Relaxed surfaces of HoSnPd2 (Fm-3m)

Miller indices refer to the conventional cell with roughly a = 6.7 Å. A slab's termination, or an adsorbate's site, needn't be the most stable one. Unless it was free, the lattice is the bulk crystal's, which may come from another functional.

A (110) slab (3 Ho, 6 Pd and 3 Sn atoms), relaxed in RPBE:
12
Lattice="4.837 0 0 0 6.8406 0 0 0 20.177" pbc="T T F"
Ho 0 0 7.608
Sn 0 3.42 7.689
Pd 2.419 1.781 7.79
Pd 2.419 5.06 7.79
Sn 2.419 0 10.089
Pd 0 1.559 10.089
Ho 2.419 3.42 10.089
Pd 0 5.282 10.089
Pd 2.419 1.781 12.387
Pd 2.419 5.06 12.387
Sn 0 3.42 12.488
Ho 0 0 12.569

A (110) slab with C added as an adsorbate (1 C, 6 Ho, 12 Pd and 6 Sn atoms), relaxed in RPBE with the first 16 atoms held:
25
Lattice="4.837 6.8406 0 -4.837 6.8406 0 0 0 20.177" pbc="T T F"
Ho 0 0 6.358
Sn 0 3.42 6.439
Ho 0 6.841 6.358
Sn 0 10.261 6.439
Pd -2.419 5.06 6.54
Pd 2.419 5.06 6.54
Pd -2.419 8.622 6.54
Pd 2.419 8.622 6.54
Pd 0 1.559 8.839
Ho -2.419 3.42 8.839
Ho 2.419 3.42 8.839
Pd 0 5.282 8.839
Sn -2.419 6.841 8.839
Sn 2.419 6.841 8.839
Pd 0 8.4 8.839
Pd 0 12.122 8.839
Pd 2.419 5.077 11.118
Pd 2.419 8.604 11.118
Sn -0.001 3.421 11.231
Sn -0.001 10.26 11.231
Ho -4.779 6.841 11.338
Ho -0.06 6.841 11.337
Pd -2.421 4.754 11.368
C -2.418 6.841 11.422
Pd -2.421 8.927 11.368

A (110) slab (6 Ho, 12 Pd and 6 Sn atoms), relaxed in RPBE with the first 16 atoms held:
24
Lattice="4.837 6.8406 0 -4.837 6.8406 0 0 0 20.177" pbc="T T F"
Ho 0 0 6.358
Sn 0 3.42 6.439
Ho 0 6.841 6.358
Sn 0 10.261 6.439
Pd -2.419 5.06 6.54
Pd 2.419 5.06 6.54
Pd -2.419 8.622 6.54
Pd 2.419 8.622 6.54
Pd 0 1.559 8.839
Ho -2.419 3.42 8.839
Ho 2.419 3.42 8.839
Pd 0 5.282 8.839
Sn -2.419 6.841 8.839
Sn 2.419 6.841 8.839
Pd 0 8.4 8.839
Pd 0 12.122 8.839
Pd -2.419 5.057 11.143
Pd 2.419 5.07 11.14
Pd -2.419 8.624 11.143
Pd 2.419 8.611 11.14
Sn 0 3.42 11.234
Sn 0 10.261 11.234
Ho -0.001 0 11.309
Ho 0.001 6.841 11.309

A (110) slab with CH3 added as an adsorbate (1 C, 3 H, 6 Ho, 12 Pd and 6 Sn atoms), relaxed in RPBE with the first 16 atoms held:
28
Lattice="4.837 6.8406 0 -4.837 6.8406 0 0 0 20.177" pbc="T T F"
Ho 0 0 6.358
Sn 0 3.42 6.439
Ho 0 6.841 6.358
Sn 0 10.261 6.439
Pd -2.419 5.06 6.54
Pd 2.419 5.06 6.54
Pd -2.419 8.622 6.54
Pd 2.419 8.622 6.54
Pd 0 1.559 8.839
Ho -2.419 3.42 8.839
Ho 2.419 3.42 8.839
Pd 0 5.282 8.839
Sn -2.419 6.841 8.839
Sn 2.419 6.841 8.839
Pd 0 8.4 8.839
Pd 0 12.122 8.839
Pd -2.399 5.033 11.096
Pd 2.407 5.027 11.097
Pd -2.399 8.648 11.096
Pd 2.407 8.654 11.097
Sn 0.003 3.428 11.203
Sn 0.002 10.251 11.2
Ho 0.004 6.841 11.311
Ho -4.833 6.842 11.65
C -4.821 6.844 14.005
H -3.904 7.316 14.409
H 4.003 7.414 14.426
H -0.035 12.67 14.44

A (110) slab with CH3 added as an adsorbate (1 C, 3 H, 6 Ho, 12 Pd and 6 Sn atoms), relaxed in RPBE with the first 16 atoms held:
28
Lattice="4.837 6.8406 0 -4.837 6.8406 0 0 0 20.177" pbc="T T F"
Ho 0 0 6.358
Sn 0 3.42 6.439
Ho 0 6.841 6.358
Sn 0 10.261 6.439
Pd -2.419 5.06 6.54
Pd 2.419 5.06 6.54
Pd -2.419 8.622 6.54
Pd 2.419 8.622 6.54
Pd 0 1.559 8.839
Ho -2.419 3.42 8.839
Ho 2.419 3.42 8.839
Pd 0 5.282 8.839
Sn -2.419 6.841 8.839
Sn 2.419 6.841 8.839
Pd 0 8.4 8.839
Pd 0 12.122 8.839
Pd 2.423 4.947 11.069
Pd -2.402 5.118 11.109
Pd -2.429 8.588 11.122
Sn -0.013 3.497 11.171
Sn 0.029 10.292 11.211
Ho 0.036 6.889 11.312
Ho 4.735 6.903 11.378
Pd 2.34 8.668 11.41
C 3.313 7.662 13.285
H 3.301 6.568 13.486
H -0.52 1.211 13.576
H 2.632 8.101 14.024

A (110) slab with CH3 added as an adsorbate (1 C, 3 H, 6 Ho, 12 Pd and 6 Sn atoms), relaxed in RPBE with the first 16 atoms held:
28
Lattice="4.837 6.8406 0 -4.837 6.8406 0 0 0 20.177" pbc="T T F"
Ho 0 0 6.358
Sn 0 3.42 6.439
Ho 0 6.841 6.358
Sn 0 10.261 6.439
Pd -2.419 5.06 6.54
Pd 2.419 5.06 6.54
Pd -2.419 8.622 6.54
Pd 2.419 8.622 6.54
Pd 0 1.559 8.839
Ho -2.419 3.42 8.839
Ho 2.419 3.42 8.839
Pd 0 5.282 8.839
Sn -2.419 6.841 8.839
Sn 2.419 6.841 8.839
Pd 0 8.4 8.839
Pd 0 12.122 8.839
Pd 2.419 5.171 11.104
Pd 2.419 8.498 11.097
Pd -2.419 8.79 11.075
Sn -0.012 3.32 11.221
Sn 0.012 10.16 11.221
Ho -4.632 6.704 11.352
Ho -0.205 6.704 11.352
Pd -2.419 4.7 11.571
C -2.419 6.251 13.217
H -3.271 6.933 13.455
H -1.566 6.933 13.455
H -2.419 5.516 14.039
